Relaxed structures: Pnma BiCuS2(001) on P4/nmm SmSF(001)

3 cells of BiCuS2(001) on 5 of SmSF(001), with [010] along [100]; the film is strained by +4.3% and −0.7% in the plane and −1.2% along its normal. The learned potential PET-MAD placed the film on the substrate, for up to three pairs of terminations. DFT then relaxed up to 6 Å on each side of the interface, with the rest of the substrate held and the rest of the film rigid, and the same atoms of each slab alone.

The interface (24 Bi, 24 Cu, 30 F, 78 S and 30 Sm atoms), relaxed in r2SCAN+rVV10:
186
Lattice="3.8662 0 0 0 19.3312 0 0 0 60.48" pbc="T T F"
S 1.939 0.001 6.797
S 1.939 3.867 6.797
S 1.939 7.734 6.797
S 1.939 11.6 6.797
S 1.939 15.466 6.797
Sm 0.008 1.929 7.727
Sm 0.008 5.796 7.727
Sm 0.008 9.662 7.727
Sm 0.008 13.528 7.727
Sm 0.008 17.394 7.727
F 0.007 0 9.232
F 1.937 1.933 9.232
F 0.007 3.866 9.232
F 1.937 5.8 9.232
F 0.007 7.732 9.232
F 1.937 9.666 9.232
F 0.007 11.598 9.232
F 1.937 13.532 9.232
F 0.007 15.465 9.232
F 1.937 17.398 9.232
Sm 1.931 0 10.755
Sm 1.931 3.866 10.755
Sm 1.931 7.733 10.755
Sm 1.931 11.599 10.755
Sm 1.931 15.465 10.755
S 0 1.933 11.559
S 0 5.799 11.559
S 0 9.666 11.559
S 0 13.532 11.559
S 0 17.398 11.559
S 1.933 0 13.578
S 1.933 3.866 13.578
S 1.933 7.732 13.578
S 1.933 11.599 13.578
S 1.933 15.465 13.578
Sm 0 1.933 14.437
Sm 0 5.799 14.437
Sm 0 9.666 14.437
Sm 0 13.532 14.437
Sm 0 17.398 14.437
F 0 0 15.996
F 1.933 1.933 15.996
F 0 3.866 15.996
F 1.933 5.799 15.996
F 0 7.732 15.996
F 1.933 9.666 15.996
F 0 11.599 15.996
F 1.933 13.532 15.996
F 0 15.465 15.996
F 1.933 17.398 15.996
Sm 1.933 0 17.555
Sm 1.933 3.866 17.555
Sm 1.933 7.732 17.555
Sm 1.933 11.599 17.555
Sm 1.933 15.465 17.555
S 0 1.933 18.413
S 0 5.799 18.413
S 0 9.666 18.413
S 0 13.532 18.413
S 0 17.398 18.413
S 1.933 0 20.432
S 1.933 3.866 20.432
S 1.933 7.732 20.432
S 1.933 11.599 20.432
S 1.933 15.465 20.432
Sm 3.857 1.922 21.306
Sm 0.013 5.8 21.319
Sm 0.001 9.672 21.292
Sm 0.011 13.526 21.261
Sm 3.849 17.412 21.262
F 1.962 13.524 22.746
F 3.857 15.51 22.743
F 1.964 5.817 22.807
F 0.009 11.588 22.821
F 1.877 17.419 22.837
F 1.902 1.896 22.917
F 3.865 3.775 22.867
F 0.015 7.805 22.897
F 1.92 9.685 22.891
F 3.83 19.316 22.898
Sm 1.928 15.446 24.255
Sm 1.933 3.843 24.442
Sm 1.983 7.789 24.447
Sm 1.956 11.681 24.389
Sm 1.868 19.251 24.477
S 0.078 5.771 25.068
S 0.066 13.626 25.105
S 3.801 1.878 25.34
S 3.754 17.294 25.286
S 3.817 9.783 25.371
Cu 3.6 5.04 27.227
S 2.586 7.173 27.41
Cu 2.877 10.485 27.403
Cu 2.784 16.901 27.362
S 1.837 19.155 27.466
S 1.709 3.803 27.587
S 2.44 12.702 27.598
Bi 3.671 1.614 28.039
S 0.864 16.138 28.368
S 0.908 9.94 28.625
Bi 0.53 13.682 29.143
Bi 0.691 7.445 29.178
Bi 2.65 4.311 30.723
Bi 2.635 10.829 30.729
Bi 2.623 17.265 30.688
S 2.694 1.791 31.112
S 2.653 14.766 31.338
S 2.66 8.29 31.358
Cu 0.742 1.038 32.284
Cu 0.742 7.482 32.284
Cu 0.742 13.926 32.284
S 0.738 5.179 32.388
S 0.738 11.623 32.388
S 0.738 18.067 32.388
S 0.74 1.954 34.385
S 0.74 8.398 34.385
S 0.74 14.842 34.385
Cu 0.74 4.26 34.484
Cu 0.74 10.704 34.484
Cu 0.74 17.147 34.484
S 2.673 5.054 35.529
S 2.673 11.498 35.529
S 2.673 17.942 35.529
Bi 2.677 1.169 36.069
Bi 2.677 7.613 36.069
Bi 2.677 14.056 36.069
Bi 0.745 4.226 37.815
Bi 0.745 10.67 37.815
Bi 0.745 17.114 37.815
S 0.74 0.341 38.351
S 0.74 6.785 38.351
S 0.74 13.229 38.351
Cu 2.673 1.141 39.393
Cu 2.673 7.585 39.393
Cu 2.673 14.029 39.393
S 2.676 3.443 39.499
S 2.676 9.887 39.499
S 2.676 16.331 39.499
S 2.675 0.222 41.489
S 2.675 6.666 41.489
S 2.675 13.11 41.489
Cu 2.675 4.362 41.596
Cu 2.675 10.806 41.596
Cu 2.675 17.25 41.596
S 0.742 3.566 42.637
S 0.742 10.009 42.637
S 0.742 16.453 42.637
Bi 0.74 1.006 43.172
Bi 0.74 7.449 43.172
Bi 0.74 13.893 43.172
Bi 2.67 4.396 44.913
Bi 2.67 10.839 44.913
Bi 2.67 17.283 44.913
S 2.675 1.838 45.452
S 2.675 8.282 45.452
S 2.675 14.726 45.452
Cu 0.742 1.038 46.494
Cu 0.742 7.482 46.494
Cu 0.742 13.926 46.494
S 0.738 5.179 46.597
S 0.738 11.623 46.597
S 0.738 18.067 46.597
S 0.74 1.954 48.594
S 0.74 8.398 48.594
S 0.74 14.842 48.594
Cu 0.74 4.26 48.694
Cu 0.74 10.704 48.694
Cu 0.74 17.147 48.694
S 2.673 5.003 49.729
S 2.673 11.447 49.729
S 2.673 17.891 49.729
Bi 2.672 1.089 50.218
Bi 2.672 7.533 50.218
Bi 2.672 13.977 50.218
Bi 0.744 4.197 52.159
Bi 0.744 10.641 52.159
Bi 0.744 17.084 52.159
S 0.743 0.282 52.749
S 0.743 6.726 52.749
S 0.743 13.17 52.749
Cu 2.677 1.355 53.124
Cu 2.677 7.799 53.124
Cu 2.677 14.243 53.124
S 2.676 3.467 53.814
S 2.676 9.911 53.814
S 2.676 16.355 53.814

The strained slab of Pnma BiCuS2(001) alone (24 Bi, 24 Cu and 48 S atoms), relaxed in r2SCAN+rVV10:
96
Lattice="3.8662 0 0 0 19.3312 0 0 0 40.32" pbc="T T F"
S 2.669 0.24 6.853
S 2.669 6.684 6.853
S 2.669 13.127 6.853
Cu 2.67 4.559 7.495
Cu 2.67 11.003 7.495
Cu 2.67 17.446 7.495
S 0.736 3.508 7.893
S 0.736 9.952 7.893
S 0.736 16.395 7.893
Bi 0.736 0.977 8.506
Bi 0.736 7.42 8.506
Bi 0.736 13.864 8.506
Bi 2.664 4.335 10.423
Bi 2.664 10.779 10.423
Bi 2.664 17.223 10.423
S 2.667 1.805 10.899
S 2.667 8.248 10.899
S 2.667 14.692 10.899
Cu 0.735 1.043 11.954
Cu 0.735 7.487 11.954
Cu 0.735 13.931 11.954
S 0.731 5.184 12.058
S 0.731 11.628 12.058
S 0.731 18.072 12.058
S 0.733 1.959 14.055
S 0.733 8.403 14.055
S 0.733 14.846 14.055
Cu 0.732 4.264 14.154
Cu 0.732 10.708 14.154
Cu 0.732 17.152 14.154
S 2.665 5.059 15.199
S 2.665 11.503 15.199
S 2.665 17.947 15.199
Bi 2.67 1.174 15.739
Bi 2.67 7.617 15.739
Bi 2.67 14.061 15.739
Bi 0.737 4.231 17.485
Bi 0.737 10.675 17.485
Bi 0.737 17.118 17.485
S 0.732 0.346 18.021
S 0.732 6.79 18.021
S 0.732 13.233 18.021
Cu 2.666 1.146 19.063
Cu 2.666 7.59 19.063
Cu 2.666 14.034 19.063
S 2.669 3.448 19.169
S 2.669 9.892 19.169
S 2.669 16.336 19.169
S 2.668 0.227 21.159
S 2.668 6.671 21.159
S 2.668 13.115 21.159
Cu 2.668 4.367 21.266
Cu 2.668 10.811 21.266
Cu 2.668 17.254 21.266
S 0.735 3.57 22.307
S 0.735 10.014 22.307
S 0.735 16.458 22.307
Bi 0.733 1.01 22.842
Bi 0.733 7.454 22.842
Bi 0.733 13.898 22.842
Bi 2.663 4.4 24.583
Bi 2.663 10.844 24.583
Bi 2.663 17.288 24.583
S 2.668 1.843 25.122
S 2.668 8.287 25.122
S 2.668 14.73 25.122
Cu 0.735 1.043 26.164
Cu 0.735 7.487 26.164
Cu 0.735 13.931 26.164
S 0.731 5.184 26.267
S 0.731 11.628 26.267
S 0.731 18.072 26.267
S 0.733 1.959 28.264
S 0.733 8.403 28.264
S 0.733 14.846 28.264
Cu 0.732 4.264 28.363
Cu 0.732 10.708 28.363
Cu 0.732 17.152 28.363
S 2.665 5.008 29.399
S 2.665 11.452 29.399
S 2.665 17.895 29.399
Bi 2.665 1.094 29.888
Bi 2.665 7.538 29.888
Bi 2.665 13.982 29.888
Bi 0.737 4.202 31.829
Bi 0.737 10.645 31.829
Bi 0.737 17.089 31.829
S 0.736 0.287 32.419
S 0.736 6.731 32.419
S 0.736 13.175 32.419
Cu 2.67 1.36 32.794
Cu 2.67 7.804 32.794
Cu 2.67 14.247 32.794
S 2.669 3.472 33.484
S 2.669 9.916 33.484
S 2.669 16.359 33.484
